Relaxed point defects in TiN4O12 (P21/c)

Each is one defect in a periodic cell, named by the atoms that it adds and removes. Nearby atoms may have rearranged, and its site needn't be the most stable one. Unless it was free, the lattice is the bulk crystal's, which may come from another functional.

V in place of one Ti atom (N32O96Ti7V, charge +1), relaxed in r2SCAN+rVV10:
136
Lattice="-5.7392 0 8.2086 -9.4718 0 -8.2871 0 -13.2315 0" pbc="T T T"
O -9.714 -3.117 -6.951
O -7.907 -7.725 -6.888
O -10.171 -11.442 -6.375
O -8.195 -0.174 -6.237
N -10.977 -5.974 -6.028
N -7.563 -0.835 -5.454
O -11.459 -12.679 -5.226
O -6.732 -3.745 -5.2
O -9.46 -9.521 -5.07
O -10.95 -6.757 -5.119
O -8.31 -5.237 -4.785
O -6.572 -9.502 -4.715
N -5.48 -10.003 -4.647
O -11.957 -2.372 -4.572
V -10.773 -10.969 -4.502
N -7.616 -4.325 -4.429
O -8.088 -1.37 -4.381
O -9.048 -11.779 -3.957
N -9.52 -8.929 -3.921
Ti -6.301 -2.281 -3.817
O -5.12 -10.846 -3.742
N -11.599 -3.23 -3.675
O -8.857 -8.014 -3.56
O -10.514 -3.736 -3.609
O -7.65 -3.776 -3.264
O -10.434 -9.536 -3.181
O -6.125 -6.506 -3.222
O -5.619 -0.495 -3.034
N -9.547 -12.35 -2.87
O -10.81 -12.091 -2.807
O -12.575 -3.488 -2.846
O -4.968 -3.484 -2.805
O -3.173 -12.152 -2.749
O -13.052 -8.384 -2.369
O -5.42 -8.389 -2.312
N -6.086 -7.277 -2.31
O -8.917 -12.982 -2.09
O -11.047 -6.434 -2.143
O -3.443 -6.415 -2.114
O -6.904 -1.765 -1.885
N -13.863 -0.655 -1.912
N -6.239 -0.653 -1.898
O -7.37 -10.078 -1.412
N -10.428 -5.775 -1.353
O -9.167 -5.536 -1.431
N -2.818 -5.772 -1.319
O -14.302 -7.088 -1.209
O -6.713 -7.115 -1.176
O -9.575 -2.861 -1.077
O -13.839 -13.111 -1
O -6.209 -13.102 -0.992
O -12.296 -10.378 -0.98
O -1.987 -2.875 -1.047
O -4.684 -10.399 -0.917
O -9.429 -10.339 -0.653
O -11.167 -1.38 -0.682
O -1.808 -10.388 -0.57
N -8.338 -9.84 -0.564
O -3.568 -1.385 -0.632
N -0.732 -9.858 -0.52
O -14.826 -4.226 -0.47
Ti -13.633 -8.871 -0.426
Ti -6.021 -8.878 -0.381
O -7.225 -4.221 -0.429
O -10.963 -5.21 -0.303
O -3.347 -5.219 -0.255
N -10.476 -2.294 -0.319
N -2.876 -2.3 -0.28
N -12.347 -10.947 0.177
O -11.854 -8.029 0.181
O -4.241 -8.027 0.219
N -4.713 -10.925 0.256
Ti -9.175 -4.352 0.302
Ti -1.568 -4.355 0.331
O -7.978 -9.021 0.358
O -0.371 -9.021 0.394
N -14.475 -3.367 0.425
O -11.644 -11.851 0.532
N -6.871 -3.372 0.474
O -5.79 -2.857 0.544
O -13.396 -2.849 0.492
O -3.992 -11.809 0.636
O -10.532 -2.85 0.84
O -13.257 -10.391 0.933
O -2.914 -2.852 0.885
O -9.005 -0.11 0.878
O -5.613 -10.354 1.013
O -1.42 -0.099 1.009
O -8.499 -6.135 1.087
O -0.89 -6.144 1.125
N -12.383 -7.478 1.246
O -6.036 -7.699 1.347
N -4.774 -7.468 1.278
O -7.846 -3.13 1.312
N -8.969 -12.574 1.795
O -8.315 -11.455 1.79
N -1.369 -12.556 1.901
O -11.762 -6.837 2.043
O -6.306 -0.184 1.989
O -4.146 -6.837 2.082
N -9.115 -5.968 2.225
O -9.775 -4.853 2.232
O -2.154 -4.857 2.277
O -12.054 -1.099 2.649
O -10.253 -9.749 2.723
O -4.423 -1.07 2.716
O -2.55 -9.802 2.777
N -5.687 -0.834 2.784
O -9.58 -12.75 2.932
O -9.078 -6.742 3.136
O -4.835 -3.745 3.057
O -7.548 -9.475 3.191
O -6.43 -5.226 3.448
O -4.634 -9.522 3.501
N -3.562 -10.02 3.599
Ti -8.903 -10.971 3.73
O -10.1 -2.401 3.652
N -5.736 -4.319 3.813
O -6.222 -1.398 3.837
O -7.118 -11.827 4.333
N -7.596 -8.923 4.357
Ti -4.442 -2.269 4.435
O -3.185 -10.851 4.516
O -8.651 -3.748 4.629
N -9.735 -3.241 4.56
O -6.88 -8.033 4.726
O -4.26 -6.483 5.026
O -5.786 -3.766 4.977
O -8.507 -9.481 5.107
O -3.765 -0.48 5.244
N -7.651 -12.383 5.393
N -4.228 -7.256 5.936
O -7.023 -13.015 6.197
O -5.044 -1.77 6.373
O -5.513 -10.075 6.831
O -7.297 -5.531 6.812

V in place of one Ti atom (N32O96Ti7V, charge -1), loosely relaxed in r2SCAN+rVV10:
136
Lattice="-5.7392 0 8.2086 -9.4718 0 -8.2871 0 -13.2315 0" pbc="T T T"
O -7.9 -7.712 -6.894
O -9.692 -3.134 -6.927
O -10.145 -11.438 -6.418
O -8.185 -0.22 -6.276
N -10.975 -5.96 -6.015
N -7.562 -0.856 -5.473
O -11.463 -12.704 -5.333
O -6.702 -3.762 -5.187
O -10.939 -6.733 -5.102
O -9.425 -9.478 -5.033
O -8.31 -5.227 -4.793
O -6.56 -9.479 -4.709
N -5.475 -9.989 -4.648
O -11.955 -2.376 -4.581
V -10.741 -10.956 -4.532
N -7.605 -4.325 -4.43
O -8.094 -1.414 -4.415
O -8.96 -11.827 -3.957
N -9.478 -8.917 -3.865
Ti -6.309 -2.265 -3.81
O -5.111 -10.837 -3.748
N -11.591 -3.223 -3.68
O -10.504 -3.729 -3.616
O -8.777 -8.005 -3.502
O -7.649 -3.772 -3.266
O -6.13 -6.49 -3.22
O -10.376 -9.492 -3.134
O -5.641 -0.476 -3.017
N -9.491 -12.369 -2.907
O -10.756 -12.113 -2.846
O -3.167 -12.146 -2.755
O -12.559 -3.475 -2.839
O -4.961 -3.483 -2.794
O -13.046 -8.389 -2.351
O -5.439 -8.38 -2.316
N -6.1 -7.265 -2.309
O -11.072 -6.393 -2.153
O -8.885 -13.017 -2.09
O -3.456 -6.402 -2.11
O -6.902 -1.772 -1.875
N -13.846 -0.646 -1.918
N -6.256 -0.649 -1.882
O -7.373 -10.094 -1.398
N -10.444 -5.754 -1.355
O -9.182 -5.518 -1.431
N -2.832 -5.757 -1.313
O -14.323 -7.107 -1.209
O -6.717 -7.097 -1.174
O -9.584 -2.851 -1.077
O -13.815 -13.106 -1.004
O -6.229 -13.106 -0.97
O -12.298 -10.394 -0.967
O -1.971 -2.847 -1.031
O -4.689 -10.381 -0.931
O -11.183 -1.38 -0.674
O -9.431 -10.355 -0.631
O -1.825 -10.369 -0.563
N -8.345 -9.848 -0.561
O -3.571 -1.375 -0.628
N -0.74 -9.86 -0.501
O -14.83 -4.217 -0.471
Ti -13.638 -8.89 -0.418
Ti -6.033 -8.882 -0.381
O -7.226 -4.217 -0.434
O -10.971 -5.201 -0.293
O -3.364 -5.201 -0.255
N -10.479 -2.283 -0.315
N -2.868 -2.279 -0.269
N -12.331 -10.941 0.199
N -4.742 -10.944 0.228
O -11.848 -8.026 0.176
O -4.243 -8.028 0.221
O -7.985 -9.004 0.346
Ti -9.179 -4.342 0.301
Ti -1.571 -4.342 0.345
O -0.377 -9.008 0.396
N -14.466 -3.377 0.437
N -6.863 -3.374 0.472
O -13.379 -2.87 0.502
O -5.777 -2.866 0.538
O -4.044 -11.852 0.586
O -11.626 -11.845 0.558
O -10.518 -2.835 0.85
O -2.91 -2.835 0.894
O -8.998 -0.12 0.883
O -1.376 -0.076 0.909
O -13.222 -10.372 0.965
O -5.647 -10.382 0.984
O -8.496 -6.128 1.094
O -0.889 -6.127 1.135
N -12.379 -7.473 1.236
N -4.775 -7.47 1.278
O -7.829 -3.129 1.316
O -6.037 -7.704 1.35
N -8.967 -12.577 1.796
N -1.355 -12.546 1.842
O -8.317 -11.456 1.785
O -11.754 -6.828 2.033
O -6.327 -0.207 1.984
O -4.151 -6.824 2.074
N -9.112 -5.96 2.229
O -9.77 -4.843 2.238
O -2.164 -4.844 2.279
O -10.246 -9.74 2.718
O -2.592 -9.747 2.724
O -12.037 -1.089 2.669
O -4.437 -1.078 2.707
N -5.699 -0.846 2.782
O -9.576 -12.751 2.933
O -9.081 -6.736 3.141
O -4.837 -3.749 3.058
O -7.558 -9.46 3.18
O -4.658 -9.482 3.49
O -6.438 -5.219 3.456
N -3.56 -9.981 3.552
Ti -8.902 -10.962 3.725
O -10.093 -2.387 3.672
N -5.734 -4.316 3.819
O -6.228 -1.402 3.842
O -7.115 -11.828 4.318
N -7.594 -8.912 4.346
Ti -4.435 -2.258 4.439
O -3.18 -10.817 4.464
O -8.644 -3.739 4.642
N -9.732 -3.233 4.576
O -6.888 -8.01 4.708
O -4.263 -6.498 5.033
O -5.777 -3.766 4.984
O -8.489 -9.48 5.11
O -3.765 -0.471 5.232
N -7.644 -12.384 5.376
N -4.232 -7.274 5.944
O -7.019 -13.03 6.172
O -5.025 -1.767 6.376
O -7.31 -5.52 6.82
O -5.511 -10.112 6.866

V in place of one Ti atom (N32O96Ti7V, atomic moments summing to 0.9 μB), loosely relaxed in r2SCAN+rVV10:
136
Lattice="-5.7392 0 8.2086 -9.4718 0 -8.2871 0 -13.2315 0" pbc="T T T"
O -7.911 -7.719 -6.889
O -9.703 -3.132 -6.94
O -10.163 -11.453 -6.409
O -8.183 -0.212 -6.264
N -10.981 -5.967 -6.027
N -7.558 -0.855 -5.468
O -11.468 -12.738 -5.31
O -6.711 -3.754 -5.193
O -10.95 -6.743 -5.118
O -9.442 -9.503 -5.049
O -8.31 -5.229 -4.793
O -6.566 -9.499 -4.714
N -5.48 -10.002 -4.646
O -11.959 -2.382 -4.58
V -10.767 -10.968 -4.523
N -7.608 -4.325 -4.433
O -8.089 -1.409 -4.406
O -8.972 -11.836 -3.945
N -9.496 -8.928 -3.889
Ti -6.308 -2.269 -3.821
O -5.117 -10.848 -3.743
N -11.599 -3.232 -3.68
O -10.514 -3.74 -3.613
O -8.798 -8.013 -3.55
O -7.649 -3.774 -3.268
O -6.134 -6.501 -3.22
O -10.388 -9.49 -3.134
O -5.635 -0.487 -3.028
N -9.51 -12.373 -2.892
O -10.775 -12.116 -2.826
O -12.573 -3.483 -2.845
O -4.969 -3.485 -2.805
O -3.174 -12.151 -2.749
O -13.055 -8.388 -2.353
O -5.439 -8.388 -2.313
N -6.098 -7.273 -2.307
O -8.905 -13.016 -2.081
O -11.059 -6.415 -2.15
O -3.451 -6.408 -2.113
O -6.9 -1.774 -1.881
N -13.857 -0.655 -1.922
N -6.249 -0.654 -1.89
O -7.374 -10.091 -1.399
N -10.434 -5.769 -1.356
O -9.173 -5.533 -1.434
N -2.825 -5.764 -1.318
O -14.318 -7.104 -1.203
O -6.715 -7.108 -1.171
O -9.579 -2.866 -1.079
O -13.827 -13.115 -1.009
O -6.219 -13.11 -0.98
O -12.299 -10.391 -0.972
O -1.976 -2.862 -1.041
O -4.693 -10.388 -0.931
O -11.179 -1.392 -0.681
O -1.824 -10.381 -0.564
O -9.428 -10.35 -0.625
N -8.342 -9.845 -0.554
O -3.574 -1.388 -0.636
N -0.743 -9.864 -0.505
O -14.829 -4.226 -0.476
Ti -13.646 -8.892 -0.418
Ti -6.031 -8.886 -0.378
O -7.226 -4.227 -0.434
O -10.965 -5.211 -0.296
O -3.355 -5.208 -0.257
N -10.479 -2.297 -0.319
N -2.872 -2.292 -0.277
N -12.342 -10.943 0.192
N -4.741 -10.942 0.232
O -11.86 -8.031 0.18
O -4.25 -8.033 0.215
Ti -9.177 -4.35 0.294
Ti -1.568 -4.345 0.337
O -7.983 -9.006 0.356
O -0.385 -9.015 0.396
N -14.472 -3.378 0.428
N -6.87 -3.38 0.47
O -13.389 -2.866 0.493
O -5.788 -2.868 0.54
O -11.638 -11.846 0.551
O -4.041 -11.846 0.594
O -10.524 -2.85 0.844
O -2.914 -2.843 0.888
O -8.998 -0.117 0.889
O -1.388 -0.09 0.933
O -13.24 -10.38 0.958
O -5.644 -10.374 0.99
O -8.5 -6.133 1.089
O -0.894 -6.136 1.123
N -12.389 -7.477 1.242
O -6.04 -7.711 1.349
N -4.779 -7.476 1.276
O -7.842 -3.136 1.311
N -8.966 -12.576 1.801
O -8.317 -11.455 1.793
N -1.365 -12.565 1.861
O -11.764 -6.835 2.038
O -6.321 -0.201 1.985
O -4.152 -6.835 2.073
N -9.116 -5.968 2.226
O -9.775 -4.852 2.23
O -2.163 -4.848 2.273
O -2.621 -9.766 2.737
O -10.248 -9.749 2.724
O -12.036 -1.093 2.661
O -4.434 -1.081 2.705
N -5.695 -0.844 2.78
O -9.578 -12.748 2.94
O -9.081 -6.741 3.137
O -4.836 -3.747 3.058
O -7.561 -9.464 3.187
O -6.435 -5.229 3.446
O -4.671 -9.518 3.519
N -3.578 -10.01 3.578
Ti -8.903 -10.97 3.735
O -10.097 -2.392 3.661
N -5.737 -4.324 3.81
O -6.225 -1.405 3.839
O -7.121 -11.829 4.322
N -7.601 -8.918 4.354
Ti -4.438 -2.261 4.435
O -3.198 -10.846 4.49
O -8.651 -3.745 4.631
N -9.736 -3.238 4.565
O -6.896 -8.018 4.719
O -4.266 -6.492 5.035
O -5.782 -3.771 4.973
O -8.5 -9.49 5.112
O -3.768 -0.479 5.23
N -7.652 -12.387 5.381
N -4.234 -7.268 5.944
O -7.025 -13.031 6.176
O -5.037 -1.775 6.371
O -7.304 -5.525 6.813
O -5.514 -10.106 6.858

V in place of one Ti atom (N32O96Ti7V, charge +1), relaxed in HSE06:
136
Lattice="-5.7392 0 8.2086 -9.4718 0 -8.2871 0 -13.2315 0" pbc="T T T"
O -9.701 -3.12 -6.977
O -7.916 -7.74 -6.884
O -10.175 -11.443 -6.337
O -8.164 -0.19 -6.232
N -10.983 -5.957 -6.057
N -7.543 -0.85 -5.457
O -11.45 -12.673 -5.217
O -10.965 -6.73 -5.153
O -6.725 -3.758 -5.193
O -9.49 -9.534 -5.059
O -8.277 -5.24 -4.761
O -6.572 -9.541 -4.711
N -5.483 -10.021 -4.64
O -11.961 -2.367 -4.568
V -10.773 -10.97 -4.492
N -7.589 -4.331 -4.422
O -8.066 -1.379 -4.399
O -9.062 -11.782 -3.94
N -9.547 -8.933 -3.927
Ti -6.293 -2.289 -3.827
O -5.117 -10.851 -3.744
N -11.6 -3.212 -3.679
O -8.895 -8.018 -3.585
O -10.517 -3.697 -3.609
O -7.616 -3.777 -3.274
O -10.443 -9.532 -3.19
O -6.111 -6.535 -3.194
O -5.621 -0.507 -3.04
N -9.562 -12.343 -2.871
O -12.563 -3.477 -2.864
O -10.813 -12.078 -2.814
O -3.182 -12.132 -2.75
O -4.952 -3.474 -2.825
O -13.06 -8.389 -2.329
O -5.424 -8.394 -2.272
N -6.081 -7.292 -2.282
O -8.949 -12.978 -2.095
O -11.014 -6.42 -2.143
O -3.411 -6.401 -2.115
O -6.896 -1.768 -1.917
N -13.869 -0.671 -1.939
N -6.24 -0.666 -1.923
O -7.387 -10.065 -1.387
N -10.406 -5.761 -1.359
O -9.16 -5.515 -1.434
N -2.798 -5.758 -1.325
O -14.297 -7.1 -1.194
O -6.707 -7.125 -1.167
O -9.558 -2.847 -1.076
O -13.854 -13.141 -1.028
O -6.219 -13.126 -1.02
O -12.328 -10.379 -0.96
O -1.977 -2.863 -1.049
O -4.716 -10.402 -0.897
O -11.126 -1.375 -0.673
O -1.809 -10.354 -0.557
O -9.431 -10.297 -0.643
N -8.342 -9.819 -0.552
O -3.53 -1.38 -0.623
N -0.736 -9.841 -0.506
O -14.831 -4.228 -0.471
Ti -13.644 -8.877 -0.406
Ti -6.03 -8.885 -0.363
O -7.227 -4.225 -0.431
O -10.939 -5.205 -0.324
O -3.326 -5.214 -0.276
N -10.443 -2.286 -0.322
N -2.847 -2.294 -0.284
N -12.379 -10.952 0.182
O -11.88 -8.028 0.202
O -4.264 -8.026 0.239
N -4.742 -10.932 0.261
Ti -9.165 -4.343 0.285
Ti -1.561 -4.345 0.315
O -7.974 -9.014 0.36
O -0.37 -9.016 0.399
N -14.474 -3.38 0.413
O -11.683 -11.853 0.522
N -6.869 -3.387 0.463
O -13.397 -2.881 0.48
O -5.79 -2.892 0.534
O -4.03 -11.814 0.628
O -10.499 -2.845 0.821
O -13.273 -10.403 0.934
O -2.882 -2.847 0.866
O -8.992 -0.081 0.904
O -5.625 -10.366 1.015
O -1.405 -0.077 1.037
O -8.505 -6.119 1.076
O -0.896 -6.127 1.114
O -6.045 -7.712 1.348
N -12.406 -7.486 1.253
N -4.796 -7.475 1.283
O -7.831 -3.136 1.287
N -8.965 -12.558 1.82
O -8.319 -11.449 1.826
N -1.363 -12.549 1.928
O -11.797 -6.843 2.043
O -6.275 -0.201 1.99
O -4.181 -6.843 2.081
N -9.12 -5.951 2.196
O -9.769 -4.845 2.195
O -2.149 -4.848 2.239
O -10.269 -9.76 2.743
O -12.047 -1.119 2.651
O -4.418 -1.091 2.717
O -2.557 -9.823 2.792
N -5.669 -0.85 2.78
O -9.577 -12.735 2.938
O -9.093 -6.713 3.104
O -4.825 -3.757 3.062
O -7.582 -9.47 3.203
O -4.623 -9.569 3.504
O -6.395 -5.23 3.465
N -3.554 -10.046 3.604
Ti -8.912 -10.961 3.742
O -10.103 -2.397 3.653
N -5.709 -4.325 3.816
O -6.203 -1.406 3.817
O -7.141 -11.823 4.349
N -7.624 -8.915 4.352
Ti -4.437 -2.277 4.422
O -3.17 -10.862 4.515
O -8.651 -3.71 4.623
N -9.732 -3.224 4.552
O -6.915 -8.026 4.706
O -5.756 -3.769 4.963
O -8.517 -9.466 5.102
O -4.247 -6.507 5.062
O -3.77 -0.494 5.237
N -7.673 -12.369 5.394
N -4.224 -7.269 5.969
O -7.06 -13.004 6.191
O -5.043 -1.776 6.338
O -7.29 -5.509 6.809
O -5.529 -10.063 6.856

V in place of one Ti atom (N32O96Ti7V, atomic moments summing to 0.9 μB), loosely relaxed in HSE06:
136
Lattice="-5.7392 0 8.2086 -9.4718 0 -8.2871 0 -13.2315 0" pbc="T T T"
O -9.687 -3.143 -6.964
O -7.917 -7.736 -6.888
O -10.172 -11.449 -6.373
O -8.152 -0.222 -6.261
N -10.987 -5.952 -6.054
N -7.54 -0.865 -5.471
O -11.46 -12.719 -5.301
O -6.7 -3.769 -5.186
O -10.966 -6.717 -5.148
O -9.476 -9.505 -5.04
O -8.275 -5.233 -4.773
O -6.564 -9.536 -4.712
N -5.48 -10.02 -4.641
O -11.964 -2.378 -4.58
V -10.767 -10.962 -4.507
N -7.58 -4.332 -4.427
O -8.067 -1.413 -4.424
O -9.001 -11.829 -3.922
N -9.514 -8.917 -3.901
Ti -6.301 -2.277 -3.826
O -5.111 -10.851 -3.746
N -11.599 -3.213 -3.686
O -8.82 -8.006 -3.581
O -10.516 -3.7 -3.616
O -7.618 -3.777 -3.278
O -10.393 -9.471 -3.15
O -6.118 -6.528 -3.19
O -5.638 -0.497 -3.032
N -9.529 -12.363 -2.881
O -12.559 -3.471 -2.862
O -10.778 -12.095 -2.828
O -3.177 -12.128 -2.752
O -4.954 -3.473 -2.822
O -13.059 -8.399 -2.317
O -5.445 -8.395 -2.278
N -6.093 -7.288 -2.28
O -11.026 -6.403 -2.151
O -8.94 -13.011 -2.077
O -3.42 -6.399 -2.113
O -6.898 -1.778 -1.913
N -13.859 -0.669 -1.948
N -6.255 -0.668 -1.915
O -7.393 -10.08 -1.372
N -10.413 -5.758 -1.363
O -9.165 -5.514 -1.435
N -2.806 -5.753 -1.324
O -14.315 -7.119 -1.194
O -6.709 -7.119 -1.162
O -9.566 -2.853 -1.079
O -13.837 -13.141 -1.037
O -6.235 -13.136 -1.007
O -1.963 -2.848 -1.04
O -12.332 -10.394 -0.95
O -4.727 -10.391 -0.912
O -11.14 -1.386 -0.67
O -9.434 -10.315 -0.615
O -1.825 -10.345 -0.556
O -3.536 -1.381 -0.628
N -8.351 -9.829 -0.544
N -0.746 -9.849 -0.494
O -14.835 -4.229 -0.477
Ti -13.654 -8.898 -0.402
Ti -6.043 -8.893 -0.364
O -7.232 -4.231 -0.436
O -10.94 -5.208 -0.317
O -3.334 -5.205 -0.278
N -10.448 -2.289 -0.322
N -2.843 -2.283 -0.281
N -12.369 -10.952 0.197
N -4.773 -10.95 0.235
O -11.882 -8.033 0.199
O -4.274 -8.033 0.236
Ti -9.171 -4.344 0.281
Ti -1.562 -4.339 0.319
O -7.981 -9.003 0.355
O -0.381 -9.011 0.397
N -14.468 -3.395 0.417
O -11.673 -11.852 0.543
N -6.866 -3.397 0.458
O -13.386 -2.905 0.485
O -5.785 -2.906 0.528
O -4.083 -11.854 0.582
O -10.49 -2.844 0.826
O -2.881 -2.838 0.867
O -8.986 -0.09 0.916
O -13.251 -10.391 0.956
O -5.657 -10.387 0.989
O -1.377 -0.064 0.959
O -8.504 -6.122 1.077
O -0.901 -6.12 1.113
N -12.409 -7.487 1.246
N -4.8 -7.485 1.283
O -7.826 -3.146 1.285
O -6.048 -7.728 1.353
N -8.962 -12.561 1.826
O -8.319 -11.452 1.827
N -1.362 -12.552 1.883
O -11.797 -6.842 2.036
O -6.291 -0.217 1.991
O -4.187 -6.843 2.073
N -9.12 -5.951 2.195
O -9.769 -4.845 2.195
O -2.158 -4.842 2.235
O -10.261 -9.761 2.742
O -12.032 -1.111 2.666
O -4.429 -1.102 2.706
O -2.633 -9.785 2.757
N -5.677 -0.861 2.78
O -9.574 -12.735 2.945
O -9.096 -6.713 3.104
O -4.827 -3.764 3.061
O -7.593 -9.461 3.197
O -4.67 -9.563 3.524
O -6.4 -5.231 3.468
N -3.578 -10.032 3.586
Ti -8.912 -10.959 3.742
O -10.101 -2.387 3.664
N -5.709 -4.328 3.819
O -6.206 -1.411 3.824
O -7.144 -11.822 4.339
N -7.628 -8.91 4.347
Ti -4.433 -2.273 4.422
O -3.188 -10.849 4.491
O -8.652 -3.707 4.63
N -9.734 -3.219 4.56
O -6.931 -8.012 4.696
O -5.753 -3.775 4.967
O -8.509 -9.473 5.105
O -4.251 -6.524 5.066
O -3.772 -0.494 5.221
N -7.669 -12.373 5.385
N -4.229 -7.288 5.973
O -7.056 -13.017 6.173
O -5.031 -1.778 6.336
O -7.298 -5.508 6.81
O -5.529 -10.099 6.884
